Relaxed crystal structures

SrCO3 (Pmmn), relaxed in r2SCAN:
{"group": "Pmmn", "origin": 2, "cell": {"a": 5.014, "b": 5.212, "c": 4.449}, "sites": [["Sr", "2a", 0.25, 0.25, 0.1191], ["C", "2b", 0.25, 0.75, 0.4941], ["O", "2b", 0.25, 0.75, 0.2034], ["O", "4e", 0.25, 0.5356, 0.6361]]}

SrCO3 (P63/m), relaxed in r2SCAN:
{"group": "P6_3/m", "cell": {"a": 10.556, "c": 5.201}, "sites": [["Sr", "6h", 0.4717, 0.381, 0.25], ["C", "6h", 0.4562, 0.2311, 0.75], ["O", "6h", 0.4279, 0.3359, 0.75], ["O", "12i", 0.4673, 0.1768, 0.5346]]}

SrCO3 (Cmcm), relaxed in r2SCAN:
{"group": "Cmcm", "cell": {"a": 4.502, "b": 10.678, "c": 7.133}, "sites": [["Sr", "4c", 0, 0.097, 0.25], ["C", "4c", 0, 0.8181, 0.25], ["O", "4c", 0, 0.6971, 0.25], ["O", "8f", 0, 0.8799, 0.0956]]}

SrCO3 (P-62m), relaxed in r2SCAN:
{"group": "P-62m", "cell": {"a": 6.711, "c": 4.895}, "sites": [["Sr", "3f", 0.3414, 0, 0], ["C", "3g", 0.7675, 0, 0.5], ["O", "3g", 0.2082, 0, 0.5], ["O", "6i", 0.6673, 0, 0.2658]]}

SrCO3 (C2/c), relaxed in r2SCAN:
{"group": "C2/c", "cell": {"a": 5.177, "b": 8.997, "c": 6.674, "beta": 120.28}, "sites": [["Sr", "4e", 0, 0.1023, 0.25], ["C", "4e", 0, 0.7655, 0.25], ["O", "4e", 0, 0.6236, 0.25], ["O", "8f", 0.1405, 0.8381, 0.1664]]}

SrCO3 (Cmmm), relaxed in r2SCAN:
{"group": "Cmmm", "cell": {"a": 9.639, "b": 8.039, "c": 3.797}, "sites": [["Sr", "4g", 0.1603, 0, 0], ["C", "4i", 0, 0.4027, 0], ["O", "4j", 0, 0.0932, 0.5], ["O", "8p", 0.1166, 0.3332, 0]]}

SrCO3 (P-62c), relaxed in r2SCAN:
{"group": "P-62c", "cell": {"a": 5.213, "c": 13.087}, "sites": [["Sr", "4f", "1/3", "2/3", 0.1162], ["C", "2a", 0, 0, 0], ["C", "2d", "2/3", "1/3", 0.25], ["O", "6g", 0.2469, 0, 0], ["O", "6h", 0.4648, 0.4068, 0.25]]}

SrCO3 (P63/m), relaxed in r2SCAN:
{"group": "P6_3/m", "cell": {"a": 5.161, "c": 7.007}, "sites": [["Sr", "2b", 0, 0, 0], ["C", "2c", "1/3", "2/3", 0.25], ["O", "6h", 0.2742, 0.393, 0.25]]}
